Relaxed structures from a DFT study of the C40 TaSi2(0001) / 4 atomic planes of hcp Ru(0001) / C40 TaSi2(0001) junction

They can include metastable forms and reference structures, such as a clean host or a free molecule. Learned potentials proposed many of the starting structures, and made any amorphous part.

The stack (12 Ru, 20 Si and 10 Ta atoms), relaxed in r2SCAN under constraints:
42
Lattice="4.7457 0 0 -2.3729 4.1099 0 0 0 42" pbc="T T F"
Ta 2.373 0 6.5
Si 0.057 1.403 6.5
Si 2.316 2.707 6.5
Si 1.186 0.75 8.691
Ta -1.186 2.055 8.691
Si 1.186 3.359 8.691
Si 2.299 1.384 10.879
Si 0.072 2.725 10.878
Ta 2.37 4.109 10.87
Si 2.477 2.725 13.048
Ta 2.373 0.003 13.107
Si -0.092 1.385 13.051
Ta 1.196 2.045 15.119
Si 3.587 0.647 15.406
Si -1.151 3.388 15.41
Ru 0.469 0.592 17.355
Ru 2.795 1.936 17.36
Ru 0.456 3.294 17.399
Ru 3.617 0.574 19.498
Ru 1.253 1.932 19.491
Ru -1.129 3.306 19.497
Ru 0.456 0.571 21.572
Ru 2.822 1.951 21.58
Ru 0.452 3.31 21.572
Ru 3.61 0.585 23.673
Ru 1.268 1.943 23.716
Ru -1.149 3.284 23.709
Si 0.496 0.503 25.663
Si 0.504 3.249 25.66
Ta 2.882 1.842 25.95
Si 1.67 1.056 28.019
Si -0.633 2.61 28.02
Ta 1.704 3.881 27.962
Si 2.911 0.528 30.19
Ta 0.514 1.827 30.197
Si 2.865 3.128 30.19
Si 4.019 1.177 32.376
Si 1.759 2.481 32.376
Ta -0.67 3.884 32.376
Si 1.759 1.177 34.567
Si -0.727 2.481 34.567
Ta 1.703 3.884 34.567

The stack (12 Ru, 20 Si and 10 Ta atoms), relaxed in r2SCAN under constraints:
42
Lattice="4.7457 0 0 -2.3729 4.1099 0 0 0 42" pbc="T T F"
Ta 2.373 0 6.5
Si 0.057 1.403 6.5
Si 2.316 2.707 6.5
Si 1.186 0.75 8.691
Ta -1.186 2.055 8.691
Si 1.186 3.359 8.691
Si 2.299 1.384 10.88
Si 0.071 2.725 10.879
Ta 2.37 4.109 10.871
Ta 2.372 0.004 13.108
Si -0.091 1.386 13.052
Si 2.475 2.726 13.051
Ta 1.196 2.042 15.124
Si 3.59 0.643 15.409
Si -1.147 3.39 15.413
Ru 0.481 0.594 17.357
Ru 2.808 1.938 17.362
Ru 0.474 3.297 17.401
Ru 3.638 0.573 19.501
Ru 1.268 1.933 19.494
Ru -1.113 3.306 19.501
Ru 0.478 0.57 21.583
Ru 2.842 1.941 21.576
Ru 0.471 3.306 21.575
Ru 3.647 0.565 23.678
Ru 1.246 1.912 23.708
Ru -1.129 3.332 23.725
Si 2.748 1.98 25.679
Si 0.388 3.359 25.675
Ta 0.355 0.616 25.943
Ta 2.692 0.613 27.979
Si 0.39 2.041 28.047
Si 2.637 3.302 28.045
Si 1.519 1.347 30.222
Ta -0.856 2.672 30.238
Si 1.516 3.998 30.222
Ta 0.333 0.618 32.426
Si 2.649 2.021 32.426
Si 0.389 3.325 32.426
Ta 2.706 0.618 34.617
Si 0.389 2.021 34.617
Si 2.649 3.325 34.617

The stack (12 Ru, 20 Si and 10 Ta atoms), relaxed in r2SCAN under constraints:
42
Lattice="4.7457 0 0 -2.3729 4.1099 0 0 0 42" pbc="T T F"
Ta 2.373 0 6.5
Si 0.057 1.403 6.5
Si 2.316 2.707 6.5
Si 1.186 0.75 8.691
Ta -1.186 2.055 8.691
Si 1.186 3.359 8.691
Si 2.335 1.391 10.896
Si 0.04 2.719 10.895
Ta -2.371 4.109 10.879
Ta 2.383 0.007 13.138
Si 0.082 1.4 13.069
Si 2.298 2.715 13.068
Ta 3.551 2.035 15.168
Si 1.167 0.638 15.439
Si 1.159 3.388 15.441
Ru 4.284 0.591 17.395
Ru 1.956 1.934 17.4
Ru -0.453 3.29 17.434
Ru 1.126 0.569 19.539
Ru 3.497 1.931 19.531
Ru 1.131 3.306 19.538
Ru 4.286 0.568 21.622
Ru 1.921 1.94 21.616
Ru -0.452 3.305 21.614
Ru 1.115 0.575 23.719
Ru 3.519 1.918 23.76
Ru 1.144 3.339 23.752
Si 2.008 1.915 25.713
Si -0.369 3.297 25.716
Ta 4.405 0.551 25.982
Ta 2.067 0.555 28.016
Si -0.25 1.974 28.083
Si 1.996 3.237 28.084
Si 0.87 1.279 30.258
Ta -1.505 2.606 30.273
Si 0.867 3.93 30.257
Ta 4.427 0.548 32.46
Si 1.998 1.951 32.46
Si -0.262 3.256 32.46
Ta 2.054 0.548 34.651
Si -0.262 1.951 34.651
Si 1.998 3.256 34.651

The stack (12 Ru, 20 Si and 10 Ta atoms), relaxed in r2SCAN under constraints:
42
Lattice="4.7457 0 0 -2.3729 4.1099 0 0 0 42" pbc="T T F"
Ta 2.373 0 6.5
Si 0.057 1.403 6.5
Si 2.316 2.707 6.5
Si 1.186 0.75 8.691
Ta -1.186 2.055 8.691
Si 1.186 3.359 8.691
Ta 0.003 0 10.869
Si 2.302 1.384 10.879
Si 0.073 2.725 10.879
Si -0.103 1.384 13.05
Si 2.466 2.724 13.049
Ta 0.001 4.105 13.108
Ta 1.179 2.067 15.117
Si 3.525 0.724 15.407
Si -1.213 3.463 15.413
Ru 1.913 0.816 17.409
Ru -0.418 2.168 17.367
Ru 1.902 3.517 17.358
Ru 3.499 0.799 19.496
Ru 1.115 2.176 19.49
Ru -1.25 3.535 19.512
Ru 1.918 0.789 21.579
Ru -0.46 2.172 21.571
Ru 1.925 3.532 21.581
Ru 3.461 0.808 23.642
Ru 1.085 2.167 23.641
Ru -1.278 3.547 23.958
Si 1.066 0.876 25.818
Si -1.21 2.096 25.811
Ta 1.112 3.542 25.935
Si -0.043 0.195 28.07
Ta 2.301 1.478 28.076
Si -0.1 2.763 28.071
Si 3.47 0.719 30.275
Si 1.135 2.242 30.275
Ta -1.257 3.537 30.27
Si 2.359 0.078 32.458
Ta -0.07 1.481 32.458
Si 2.246 2.883 32.458
Si 4.619 0.078 34.65
Ta 2.303 1.481 34.65
Si -0.014 2.883 34.65

One of the parted halves (12 Ru, 10 Si and 5 Ta atoms), relaxed in r2SCAN with the first 6 atoms held:
27
Lattice="4.7457 0 0 -2.3729 4.1099 0 0 0 42" pbc="T T F"
Ta 2.373 0 6.5
Si 0.057 1.403 6.5
Si 2.316 2.707 6.5
Si 1.186 0.75 8.691
Ta -1.186 2.055 8.691
Si 1.186 3.359 8.691
Ta 0.008 0 10.871
Si 2.306 1.383 10.881
Si 0.078 2.725 10.881
Si -0.095 1.38 13.051
Si 2.473 2.726 13.054
Ta 0.011 4.105 13.115
Ta 1.185 2.065 15.117
Si 3.523 0.714 15.425
Si -1.208 3.466 15.417
Ru -0.436 2.166 17.35
Ru 1.902 0.807 17.392
Ru 1.897 3.516 17.353
Ru 3.484 0.795 19.502
Ru 1.11 2.168 19.496
Ru -1.257 3.532 19.502
Ru 1.907 0.791 21.601
Ru -0.466 2.161 21.603
Ru 1.908 3.534 21.603
Ru 3.487 0.79 23.63
Ru 1.118 2.161 23.629
Ru -1.255 3.533 23.63

One of the parted halves (10 Si and 5 Ta atoms), relaxed in r2SCAN with the first 6 atoms held:
15
Lattice="4.7457 0 0 -2.3729 4.1099 0 0 0 42" pbc="T T F"
Si 2.359 0.078 32.458
Ta -0.07 1.481 32.458
Si 2.246 2.883 32.458
Si 4.619 0.078 34.65
Ta 2.303 1.481 34.65
Si -0.014 2.883 34.65
Si 2.272 0.161 25.78
Si 2.346 2.814 25.78
Ta -0.061 1.488 25.951
Si 4.609 0.082 28.048
Si -0.002 2.892 28.047
Ta 2.302 1.486 28.08
Si 3.495 0.744 30.261
Si 1.11 2.227 30.261
Ta -1.256 3.541 30.261
